Relaxed surfaces of CrSr2RuO8 (I-4m2)

Miller indices refer to the conventional cell with roughly a = 7.5 Å, c = 6.7 Å. A slab's termination, or an adsorbate's site, needn't be the most stable one. Unless it was free, the lattice is the bulk crystal's, which may come from another functional.

A (100) slab (4 Cr, 32 O, 4 Ru and 8 Sr atoms), relaxed in r2SCAN:
48
Lattice="6.6441 0 0 0 7.607 0 0 0 29.5558" pbc="T T F"
O 3.856 0 7.644
O 4.274 3.804 7.861
Ru 4.995 0 8.947
O 6.168 1.349 8.911
O 6.168 6.258 8.911
O 2.251 2.493 9.079
Cr 3.262 3.804 9.115
Sr 6.556 3.804 9.134
O 2.251 5.114 9.079
Sr 1.706 0 9.154
O 3.984 0 10.407
O 4.252 3.804 10.443
O 0.531 3.804 11.526
O 1.028 0 11.567
Sr 3.355 0 12.84
Cr 0.021 0 12.871
O 5.673 1.309 12.871
O 2.759 2.426 12.904
Ru 1.656 3.804 12.891
Sr 4.977 3.804 12.897
O 2.759 5.181 12.904
O 5.673 6.298 12.871
O 1.009 0 14.18
O 0.552 3.804 14.269
O 3.874 0 15.287
O 4.331 3.804 15.376
Sr 1.655 0 16.659
Ru 4.978 0 16.665
O 6.081 1.377 16.652
O 2.351 2.495 16.684
Sr 0.033 3.804 16.716
Cr 3.343 3.804 16.685
O 2.351 5.112 16.684
O 6.081 6.23 16.652
O 3.853 0 18.03
O 4.35 3.804 17.989
O 0.93 0 19.113
O 0.662 3.804 19.149
Sr 3.234 0 20.421
Cr 6.584 0 20.441
Sr 5.028 3.804 20.402
O 5.573 1.311 20.476
O 5.573 6.296 20.476
O 2.846 2.454 20.645
Ru 1.673 3.804 20.609
O 2.846 5.153 20.645
O 0.951 0 21.695
O 0.534 3.804 21.912

A (101) slab (6 Cr, 48 O, 6 Ru and 12 Sr atoms), relaxed in r2SCAN with the first 24 atoms held:
72
Lattice="7.607 0 0 0 10.1 0 0 0 29.1613" pbc="T T F"
Sr 0 2.599 12.704
Sr 3.804 7.649 12.704
O 2.494 3.038 13.207
O 5.113 3.038 13.207
O 1.309 8.088 13.207
O 6.298 8.088 13.207
O 3.804 0.037 13.467
O 0 5.088 13.467
O 0 0.281 13.842
O 3.804 5.331 13.842
Cr 3.804 3.691 13.955
Cr 0 8.741 13.955
Ru 0 4.784 15.206
Ru 3.804 9.834 15.206
O 0 3.02 15.273
O 3.804 8.07 15.273
O 3.804 3.359 15.565
O 0 8.409 15.565
O 2.431 0.464 16.042
O 5.176 0.464 16.042
O 1.373 5.514 16.042
O 6.234 5.514 16.042
Sr 0 0.827 16.457
Sr 3.804 5.877 16.457
Sr 3.804 3.22 7.991
Sr 0 8.27 7.991
O 1.343 3.745 8.154
O 6.264 3.745 8.154
O 2.46 8.795 8.154
O 5.147 8.795 8.154
O 0 0.644 8.472
O 3.804 5.694 8.472
O 3.804 0.953 8.789
O 0 6.003 8.789
Cr 0 4.337 8.876
Cr 3.804 9.387 8.876
Ru 0 0.453 10.207
Ru 3.804 5.503 10.208
O 3.804 3.717 10.349
O 0 8.767 10.349
O 0 3.996 10.485
O 3.804 9.046 10.485
O 1.386 1.163 11.038
O 6.221 1.163 11.038
O 2.417 6.213 11.038
O 5.19 6.213 11.038
Sr 3.804 1.479 11.462
Sr 0 6.529 11.462
Sr 3.804 2.008 17.703
Sr 0 7.058 17.703
O 1.315 2.373 18.1
O 6.292 2.373 18.1
O 2.488 7.423 18.1
O 5.119 7.423 18.1
O 3.804 4.475 18.644
O 0 9.525 18.644
O 0 4.691 18.729
O 3.804 9.74 18.729
Cr 0 3.031 18.831
Cr 3.804 8.081 18.831
O 3.804 2.371 20.326
O 0 7.421 20.326
O 0 2.722 20.421
Ru 3.804 4.171 20.393
O 3.804 7.772 20.421
Ru 0 9.221 20.393
Sr 3.804 0.11 21.117
Sr 0 5.16 21.117
O 2.362 4.688 21.239
O 5.245 4.688 21.239
O 1.442 9.738 21.239
O 6.165 9.738 21.239

A (310) slab (10 Cr, 80 O, 10 Ru and 20 Sr atoms), relaxed in r2SCAN:
120
Lattice="6.6441 0 0 0 24.0555 0 0 0 32.317" pbc="T T F"
O 1.033 23.6 7.85
O 5.545 1.03 8.57
O 0.552 19.88 8.822
Cr 6.611 23.948 9.026
Sr 3.29 23.901 9.107
O 5.64 22.655 9.432
O 2.862 21.562 9.614
Ru 1.67 20.302 10.067
O 0.962 16.369 10.232
O 0.94 0.378 10.291
Sr 5.03 20.359 10.25
O 2.849 19.014 10.452
O 5.579 17.998 10.96
O 0.56 12.708 11.226
O 3.723 0.876 11.266
Sr 3.245 16.776 11.445
Cr 6.595 16.774 11.417
O 0.662 20.753 11.454
O 5.583 15.523 11.807
O 2.862 14.391 11.994
O 6.016 2.53 12.17
Ru 4.918 1.25 12.549
Ru 1.69 13.126 12.466
O 4.3 21.177 12.519
Sr 1.561 1.106 12.61
O 1.023 9.24 12.63
Sr 5.047 13.207 12.652
O 0.935 17.207 12.676
O 2.882 11.85 12.863
O 5.948 23.939 13.013
O 2.287 22.842 13.314
O 5.646 10.852 13.392
O 0.591 5.526 13.56
O 3.835 17.587 13.7
Cr 3.291 21.611 13.748
Sr 6.616 21.618 13.718
O 3.751 1.695 13.823
Cr 0.015 9.618 13.824
O 0.682 13.602 13.846
Sr 3.32 9.635 13.88
O 5.649 8.357 14.184
O 2.304 20.376 14.185
O 2.883 7.233 14.318
O 6.049 19.334 14.56
Ru 1.703 5.982 14.805
O 0.987 1.989 14.92
O 4.356 13.996 14.928
Sr 5.053 6.02 14.965
Sr 1.628 18.023 14.992
Ru 4.953 18.023 14.999
O 4.275 22.046 14.984
O 1.011 10.022 15.09
O 2.87 4.694 15.213
O 6.057 16.724 15.448
O 5.677 3.666 15.743
O 2.334 15.648 15.731
O 0.517 22.43 16.017
O 3.989 10.389 16.146
Cr 0.014 2.42 16.165
Sr 3.347 2.446 16.159
O 0.667 6.449 16.171
Sr 0.025 14.391 16.158
Cr 3.336 14.417 16.153
O 3.84 18.462 16.3
O 5.656 1.189 16.585
O 2.355 13.171 16.575
O 2.735 0.113 16.868
O 6.192 12.142 17.105
O 4.333 6.814 17.227
O 0.953 18.847 17.333
Ru 1.63 22.869 17.318
Sr 4.949 22.87 17.325
O 1.034 2.84 17.39
Sr 1.731 10.816 17.352
O 4.308 14.849 17.397
Ru 5.024 10.854 17.512
O 2.727 21.559 17.758
O 6.205 9.603 17.999
O 2.327 8.48 18.134
O 5.626 20.517 18.132
Sr 6.642 7.202 18.438
O 4.004 3.234 18.472
Cr 3.337 7.218 18.493
O 0.429 15.143 18.494
Sr 3.294 19.274 18.599
Cr 6.613 19.281 18.569
O 0.513 23.306 18.617
O 3.913 11.311 18.757
O 2.323 5.985 18.925
O 5.609 18.05 19.003
O 2.626 16.954 19.305
O 6.203 4.986 19.453
O 4.257 23.686 19.642
Sr 1.724 3.629 19.666
O 4.344 7.596 19.688
Sr 4.883 15.73 19.707
Ru 1.596 15.587 19.768
O 0.978 19.715 19.798
Ru 5.012 3.711 19.851
O 2.694 14.307 20.146
O 6.184 2.445 20.325
O 2.261 1.314 20.511
Cr 3.272 0.062 20.9
Sr 6.567 0.06 20.872
O 3.984 20.139 20.863
O 3.882 4.13 21.091
O 0.401 15.96 21.051
O 2.257 22.894 21.357
O 6.171 21.877 21.865
O 4.263 16.457 22.027
O 4.284 0.467 22.086
Sr 1.708 20.532 22.067
Ru 4.992 20.589 22.25
O 6.184 19.329 22.703
O 2.318 18.236 22.884
Sr 6.611 16.991 23.21
Cr 3.289 16.944 23.291
O 3.873 21.012 23.496
O 2.222 15.807 23.749
O 4.354 17.293 24.467

A (110) slab (4 Cr, 32 O, 4 Ru and 8 Sr atoms), relaxed in r2SCAN:
48
Lattice="6.6441 0 0 0 10.7579 0 0 0 28.0092" pbc="T T F"
O 1.071 4.558 7.812
O 5.573 6.199 7.811
Cr 0 5.378 8.717
Sr 3.322 5.379 8.82
O 5.678 4.385 9.644
O 0.966 6.373 9.644
O 2.909 3.481 10.284
O 3.735 7.277 10.284
O 0.625 1.592 10.38
O 6.019 9.166 10.38
Ru 1.722 2.582 11.28
Ru 4.922 8.176 11.28
Sr 5.08 2.681 11.384
Sr 1.564 8.076 11.384
O 2.894 1.63 12.232
O 3.75 9.127 12.232
O 0.687 3.607 12.288
O 5.957 7.15 12.288
O 4.338 4.46 13.023
O 2.306 6.297 13.023
O 5.672 0.932 13.139
O 0.972 9.825 13.139
Cr 3.322 5.379 13.939
Sr 0 5.379 13.95
Cr 0 0 14.07
Sr 3.322 0 14.059
O 2.35 4.446 14.87
O 4.294 6.311 14.87
O 1.016 0.918 14.986
O 5.628 9.839 14.986
O 4.009 1.771 15.721
O 2.635 8.986 15.721
O 6.216 3.748 15.777
O 0.428 7.009 15.777
Sr 1.758 2.697 16.625
Sr 4.886 8.06 16.625
Ru 5.044 2.797 16.729
Ru 1.6 7.961 16.729
O 3.947 3.787 17.629
O 2.697 6.971 17.629
O 6.231 1.898 17.725
O 0.413 8.86 17.725
O 2.356 0.994 18.365
O 4.288 9.764 18.365
Sr 0 0 19.19
Cr 3.322 0 19.292
O 4.393 0.82 20.198
O 2.251 9.937 20.198
